Relaxed surfaces of Ba2O7TaKHf (P4/mmm)

Miller indices refer to the conventional cell with roughly a = 4.1 Å, c = 21.8 Å. A slab's termination, or an adsorbate's site, needn't be the most stable one. Unless it was free, the lattice is the bulk crystal's, which may come from another functional.

A (001) slab (4 Ba, 2 Hf, 2 K, 14 O and 2 Ta atoms), relaxed in r2SCAN with the first 12 atoms held:
24
Lattice="4.0926 0 0 0 4.0926 0 0 0 35.1175" pbc="T T F"
O 2.046 0 14.014
O 0 2.046 14.014
Ta 0 0 14.166
O 0 0 16.004
K 2.046 2.046 16.164
O 2.046 2.046 18.777
Ba 0 0 18.865
O 2.046 0 20.875
O 0 2.046 20.875
Hf 2.046 2.046 20.858
Ba 0 0 22.997
O 2.046 2.046 22.997
K 2.046 2.046 7.895
O 0 0 8.06
Ta 0 0 9.889
O 2.046 0 10.04
O 0 2.046 10.04
O 0 0 12.034
Ba 2.046 2.046 12.036
O 2.046 0 25.126
O 0 2.046 25.126
Hf 2.046 2.046 25.147
Ba 0 0 27.121
O 2.046 2.046 27.208

A (101) slab (24 Ba, 12 Hf, 12 K, 84 O and 12 Ta atoms), relaxed in r2SCAN:
144
Lattice="8.1852 0 0 0 22.3098 0 0 0 27.8695" pbc="T T F"
Ba 0 11.064 8.016
Ba 2.064 22.022 8.029
O 0.223 1.581 8.291
O 3.887 1.568 8.288
O 1.867 13.215 8.3
O 6.317 13.21 8.299
K 6.163 3.741 8.568
K 2.05 3.755 8.641
Ba 4.097 14.74 8.712
O 0.001 8.522 8.933
Ba 0.001 14.932 8.901
O 0.063 17.774 9.012
O 4.133 17.676 9.145
O 2.004 6.296 9.388
O 6.183 6.287 9.368
O 4.094 8.386 9.442
Hf 2.027 8.278 9.526
Hf 6.161 8.271 9.521
O 2.105 19.618 9.525
O 1.919 10.468 9.726
O 6.267 10.464 9.73
O 6.145 19.54 9.725
O 0.088 21.414 9.727
Ta 4.049 19.388 9.796
Ta 8.081 19.423 9.782
O 4.081 21.437 9.787
Ta 4.139 1.343 10.089
Ta 8.164 1.357 10.094
O 6.154 1.177 10.231
Hf 2.062 12.522 10.19
Hf 6.123 12.52 10.19
O 2.052 1.079 10.315
O 4.093 12.595 10.329
O 0 12.546 10.367
O 0.005 3.139 10.589
O 4.112 3.135 10.576
O 2.057 14.588 10.762
O 6.127 14.586 10.757
Ba 0 5.906 11.137
Ba 4.097 5.949 11.069
K 2.038 17.103 11.282
K 6.075 17.085 11.32
O 1.896 8.129 11.464
O 6.291 8.114 11.458
O 0.04 19.16 11.619
O 4.039 19.165 11.64
Ba 4.094 10.075 11.834
Ba 8.184 10.11 11.936
Ba 2.034 21.2 11.935
Ba 6.104 21.224 11.907
O 8.169 0.736 12.239
O 4.1 0.762 12.261
O 2.033 12.083 12.313
O 6.152 12.088 12.314
K 2.058 2.948 12.526
K 6.12 2.965 12.549
Ba 4.089 14.074 12.685
Ba 8.183 14.058 12.712
O 2.067 5.561 13.094
O 6.118 5.561 13.102
O 4.093 16.886 13.316
O 8.177 16.882 13.281
O 4.093 7.64 13.375
O 0 7.574 13.532
Hf 2.037 7.572 13.542
Hf 6.148 7.573 13.543
O 2.045 18.846 13.629
O 6.136 18.857 13.604
Ta 4.059 18.681 13.73
Ta 8.158 18.674 13.712
O 2.046 9.653 13.94
O 6.139 9.654 13.929
O 0.001 20.805 13.932
O 4.094 20.812 13.938
Ta 8.152 0.626 14.139
O 6.137 0.461 14.24
Ta 4.066 0.633 14.158
O 2.044 0.45 14.265
Hf 2.055 11.733 14.326
O 4.093 11.733 14.338
Hf 6.13 11.735 14.328
O 0 11.667 14.495
O 0.001 2.421 14.554
O 4.084 2.425 14.589
O 2.026 13.746 14.768
O 6.16 13.746 14.776
Ba 4.09 5.249 15.157
Ba 8.182 5.233 15.185
K 2.027 16.341 15.321
K 6.151 16.359 15.343
O 2.06 7.219 15.556
O 6.126 7.224 15.557
O 0.007 18.544 15.608
O 4.077 18.571 15.63
Ba 4.091 9.196 15.934
Ba 6.127 20.417 15.935
Ba 0.001 9.232 16.035
Ba 2.012 20.393 15.963
O 8.132 0.142 16.229
O 4.133 0.147 16.251
O 2.199 11.193 16.411
O 5.988 11.177 16.406
K 1.982 2.221 16.55
K 6.13 2.204 16.587
Ba 4.093 13.401 16.732
Ba 0.004 13.358 16.8
O 2.035 4.721 17.112
O 6.149 4.719 17.108
O 0.019 16.172 17.294
O 4.098 16.168 17.281
O 0 6.712 17.54
O 4.093 6.761 17.503
O 2.062 18.13 17.638
O 6.145 18.228 17.555
Hf 2.03 6.787 17.68
Hf 6.155 6.785 17.68
Ta 4.072 17.95 17.776
Ta 0.046 17.964 17.781
O 2.174 8.843 18.14
O 6.012 8.838 18.144
O 4.181 20.202 18.143
O 8.174 20.179 18.083
O 2.053 22.077 18.144
Ta 3.989 22.193 18.088
Ta 8.141 22.228 18.074
Hf 2.068 11.036 18.348
Hf 6.119 11.029 18.344
O 6.198 21.998 18.344
O 0.001 10.921 18.428
O 2.09 13.02 18.501
O 6.097 13.011 18.481
O 0.041 1.631 18.724
O 4.155 1.533 18.857
O 4.094 10.785 18.937
Ba 4.094 4.375 18.968
Ba 0.004 4.567 19.157
K 6.142 15.551 19.228
K 2.071 15.565 19.301
O 2.225 6.097 19.571
O 5.96 6.092 19.57
O 4.316 17.726 19.578
O 7.98 17.739 19.582
Ba 6.156 19.594 19.841
Ba 4.092 8.243 19.853

A (110) slab (16 Ba, 8 Hf, 8 K, 56 O and 8 Ta atoms), relaxed in r2SCAN:
96
Lattice="5.7878 0 0 0 21.9312 0 0 0 27.3757" pbc="T T F"
O 1.807 8.907 8.149
O 1.495 2.114 8.172
O 4.292 2.224 8.216
K 0.039 4.368 8.35
O 1.804 13.259 8.264
O 2.968 21.009 8.43
Ba 5.735 0.337 8.851
Ba 2.949 11.052 9.035
O 5.642 11.057 9.024
O 2.866 17.981 9.076
O 5.608 6.994 9.237
Ta 2.859 2.519 9.314
Ba 2.966 6.94 9.263
Hf 0.214 8.971 9.259
K 5.784 17.637 9.335
Hf 0.203 13.118 9.371
Ba 2.953 15.164 9.386
O 2.766 4.328 9.506
O 5.625 15.113 9.459
Ta 2.879 19.711 9.681
O 4.184 9.032 10.535
O 4.155 13.017 10.578
O 1.348 20.033 10.734
O 4.367 19.98 10.794
O 1.456 1.865 10.872
O 4.271 1.88 10.888
O 1.259 8.97 10.915
O 1.234 13.023 11.02
Ba 0.01 6.842 12.049
Ta 5.766 2.11 12.085
O 2.875 6.82 12.067
O 2.875 15.177 12.142
O 5.771 3.947 12.229
K 2.877 4.208 12.226
Hf 2.95 8.887 12.165
Hf 2.948 13.101 12.241
O 0.012 17.958 12.165
Ba 2.876 0.037 12.321
O 2.878 10.991 12.348
Ba 5.761 10.97 12.263
Ba 0.027 15.091 12.305
O 5.767 21.919 12.349
Ta 5.778 19.805 12.372
K 2.898 17.741 12.478
O 4.492 8.769 13.508
O 4.485 13.135 13.583
O 1.446 19.92 13.637
O 1.447 2.023 13.719
O 4.34 2.011 13.739
O 4.341 19.909 13.657
O 1.591 8.796 13.793
O 1.599 13.163 13.868
K 0.004 4.19 14.898
O 2.873 0.012 15.027
Ta 2.884 2.126 15.004
O 5.771 10.94 15.028
Ba 2.921 6.84 15.071
Hf 0.054 8.83 15.135
Ba 2.867 10.961 15.113
K 5.771 17.723 15.15
O 2.877 17.984 15.147
Ba 5.77 21.894 15.055
O 2.906 3.973 15.21
O 5.769 6.754 15.233
Hf 0.056 13.045 15.21
Ba 2.904 15.09 15.327
O 5.769 15.111 15.308
Ta 2.872 19.822 15.291
O 4.128 8.908 16.355
O 4.153 12.961 16.46
O 1.377 20.052 16.488
O 4.35 20.066 16.504
O 4.242 1.898 16.642
O 1.473 1.952 16.582
O 1.261 8.914 16.798
O 1.29 12.9 16.841
Ta 5.773 2.22 17.695
O 2.731 6.818 17.917
O 5.66 17.603 17.87
K 2.89 4.294 18.041
Ba 0.059 6.768 17.99
Hf 3.097 8.813 18.005
Hf 3.108 12.96 18.117
O 2.714 14.937 18.139
Ba 0.073 14.991 18.113
Ta 5.753 19.412 18.061
O 5.76 3.951 18.3
Ba 0.055 10.879 18.341
O 2.748 10.874 18.351
Ba 2.841 21.594 18.525
O 0.074 0.923 18.946
K 2.933 17.564 19.026
O 4.698 8.672 19.112
O 4.701 13.024 19.226
O 1.398 19.707 19.159
O 4.389 19.817 19.204

A (112) slab (16 Ba, 8 Hf, 8 K, 56 O and 8 Ta atoms), relaxed in r2SCAN:
96
Lattice="5.7878 0 0 0 22.6821 0 0 0 28.0758" pbc="T T F"
O 0.01 19.045 7.954
K 0.024 3.063 8.109
O 3.984 7.93 8.199
O 0.176 5.815 8.847
Ba 2.835 5.87 8.872
O 1.407 1.143 9.315
O 4.401 1.145 9.312
Hf 5.6 7.792 9.299
O 3.999 12.234 9.282
O 0.135 9.875 9.504
Ba 2.859 9.915 9.493
Ta 0.009 19.502 9.65
Ba 2.904 21.782 9.718
O 0.012 21.365 9.868
Hf 5.596 11.844 10.324
Ta 0.008 0.88 10.503
O 1.657 7.585 10.475
O 1.516 18.94 10.644
O 4.284 18.95 10.64
Ba 2.839 13.904 10.786
O 4.56 7.475 10.908
O 0.151 13.75 10.922
K 2.9 2.539 11.11
O 0.009 2.553 11.307
O 2.931 5.132 11.418
O 1.664 11.445 11.434
K 0.006 16.391 11.491
O 2.916 16.622 11.612
Ba 5.776 5.133 11.652
O 1.474 0.07 11.923
O 4.331 0.07 11.921
O 4.584 11.332 11.902
Hf 2.859 7.085 12.099
Ta 2.904 18.399 12.078
Ba 0.042 9.099 12.666
O 2.909 9.08 12.733
O 2.904 20.471 12.677
Ba 0.009 20.56 12.776
Hf 2.855 11.176 13.071
Ta 2.902 22.555 13.23
O 1.331 6.673 13.387
O 2.941 13.192 13.436
O 1.448 18.209 13.406
O 4.362 18.215 13.407
O 4.223 6.593 13.64
Ba 5.767 13.148 13.599
O 2.901 1.635 13.825
K 0.004 1.782 13.859
K 2.898 15.731 14.217
O 0.007 15.878 14.251
O 1.329 10.92 14.435
Ba 2.873 4.365 14.477
O 0.047 4.321 14.639
O 4.225 10.84 14.689
O 1.468 21.98 14.669
O 4.342 21.986 14.67
Ta 0.008 17.64 14.846
Hf 5.749 6.337 15.004
O 0.015 8.433 15.342
Ba 2.903 19.635 15.3
Ba 2.936 8.414 15.41
O 0.01 19.724 15.399
Hf 5.752 10.427 15.977
Ta 0.01 21.796 15.997
O 1.69 6.181 16.173
O 1.437 17.442 16.154
O 4.368 17.443 16.153
Ba 2.882 12.38 16.424
O 0.022 0.891 16.464
K 2.9 1.122 16.585
O 4.558 6.068 16.642
O 0.037 12.381 16.658
O 2.903 14.96 16.769
K 0.006 14.974 16.966
O 3.045 3.763 17.154
O 1.666 10.038 17.167
Ba 5.733 3.609 17.289
O 1.39 21.245 17.436
O 4.41 21.255 17.432
O 4.551 9.928 17.601
Ta 2.902 16.633 17.572
Hf 2.702 5.668 17.752
O 2.906 18.83 18.208
Ba 0.01 18.413 18.358
Ta 2.903 20.693 18.426
O 3.029 7.638 18.572
Ba 5.753 7.598 18.582
O 1.105 5.279 18.794
Hf 2.706 9.721 18.777
O 1.507 16.368 18.763
O 4.301 16.37 18.761
Ba 5.729 11.643 19.204
O 3.07 11.698 19.229
O 1.09 9.583 19.876
K 2.918 14.45 19.967
O 2.904 21.15 20.122

A (211) slab (24 Ba, 12 Hf, 12 K, 84 O and 12 Ta atoms), relaxed in r2SCAN with the first 54 atoms held:
144
Lattice="9.1514 0 0 -3.6605 22.0075 0 0 0 26.7436" pbc="T T F"
O 5.491 2.508 11.383
O -0.915 13.652 11.371
Ba 0.915 0.533 11.548
Ba 3.661 11.536 11.548
O -0.915 9.421 11.724
O 1.83 20.565 11.713
Ba 3.661 7.419 11.892
K -2.745 18.423 11.891
O 3.661 4.567 12.13
O 6.406 15.818 12.109
O 8.236 2.584 12.295
Ta 3.661 2.735 12.282
O 1.83 13.728 12.283
Hf 6.406 13.745 12.282
O 3.661 0.609 12.46
O 6.406 11.613 12.46
O 1.83 9.497 12.636
Hf 6.406 9.481 12.638
Ta 0 20.49 12.637
O 4.576 20.641 12.625
O 6.406 7.407 12.811
O 0 18.658 12.79
K 6.406 4.803 13.028
Ba 0 15.807 13.028
O 1.83 2.66 13.207
O 4.576 13.804 13.195
Ba 6.406 0.685 13.372
Ba 0 11.689 13.372
O 4.576 9.573 13.548
O -1.83 20.717 13.537
Ba 0 7.571 13.715
K 2.745 18.575 13.715
O 2.745 15.97 13.933
O 0 4.719 13.953
O 4.576 2.736 14.119
Ta 0 2.887 14.106
O -1.83 13.88 14.107
Hf 2.745 13.897 14.106
O 0 0.761 14.284
O 2.745 11.765 14.284
O 0.915 20.793 14.449
Hf 2.745 9.633 14.462
O 7.321 9.649 14.46
Ta 5.491 20.642 14.461
O 2.745 7.559 14.635
O 5.491 18.811 14.614
K 2.745 4.955 14.852
Ba 5.491 15.959 14.852
O 7.321 2.813 15.031
O 0.915 13.956 15.019
Ba 2.745 0.837 15.196
Ba 5.491 11.841 15.196
O 0.915 9.726 15.372
O 3.661 20.869 15.361
O 2.434 1.841 7.658
O 5.18 14.934 7.871
O -1.197 20.842 7.875
Ba 8.069 0.345 8.018
K 4.62 17.392 8.069
O 6.448 8.958 8.169
Ba 1.843 7.312 8.397
O 4.818 11.363 8.5
O 1.937 4.652 8.616
Hf 4.5 13.326 8.717
O -0.284 13.487 8.679
O 6.412 2.09 8.794
Ta 1.727 2.879 8.93
K 4.802 4.758 9.04
O 4.273 7.272 9.038
O 0.064 9.027 8.99
Hf 4.732 9.275 8.982
Ba -1.466 11.174 9.041
O -1.93 18.123 8.991
O 2.748 20.623 9.045
Ta -1.924 19.932 9.229
Ba -1.749 15.364 9.33
Ba 4.439 0.423 9.356
O -0.015 2.305 9.442
O 2.791 13.662 9.532
O 5.501 20.565 9.654
O 2.796 9.448 9.827
Ba 7.411 7.437 9.919
K 1.015 18.167 9.995
O 7.31 4.427 10.286
Hf 0.843 13.583 10.282
O 2.763 2.39 10.449
O 5.471 13.594 10.384
Ta 7.201 2.606 10.458
O 0.886 15.704 10.505
O 7.505 0.46 10.687
Hf 0.958 9.451 10.717
O 0.88 11.518 10.675
O -0.877 20.452 10.735
O 5.448 9.33 10.805
O 3.734 18.551 10.759
Ta 3.528 20.409 10.772
O 1.082 7.294 10.959
Ba 3.503 15.627 11.293
K 0.783 4.822 11.366
Ba 5.589 7.585 15.365
K -0.686 18.631 15.416
O 5.418 4.87 15.847
O 0.927 2.937 15.937
O -1.069 16.067 15.913
O 5.489 0.927 16.044
O 3.752 13.942 15.972
Hf -0.946 13.991 15.982
Ta 5.62 2.956 16.094
O -0.948 11.879 16.132
O -2.722 20.964 16.24
O -0.878 7.666 16.322
Hf -0.871 9.686 16.351
O 3.577 9.97 16.441
O 1.854 18.929 16.419
Ta 1.953 20.805 16.442
K 8.142 5.092 16.734
Ba 1.766 15.947 16.898
O 3.681 2.898 17.017
O 6.393 13.832 17.042
Ba 1.701 12.07 17.062
O 0.015 21.044 17.221
O 6.386 9.831 17.29
Ta 1.933 3.435 17.48
Ba 1.727 7.947 17.475
Ba 8.194 0.983 17.711
O 6.545 3.088 17.67
O 1.913 5.266 17.652
K 4.343 18.778 17.704
Hf 4.425 14.059 17.826
O 4.812 16.026 17.826
Ta -1.721 20.543 17.804
O -0.179 14.137 17.854
O 2.903 21.035 17.979
Hf 4.635 9.995 18.063
O 0.122 10.116 18.071
O -1.922 18.741 18.069
Ba -1.872 16.183 18.348
K 4.701 5.504 18.505
O 4.72 11.976 18.533
O 2.627 14.16 18.48
Ba -1.555 12.045 18.695
O 1.063 2.606 18.799
O 4.022 8.3 18.759
O -2.611 21.504 19.018
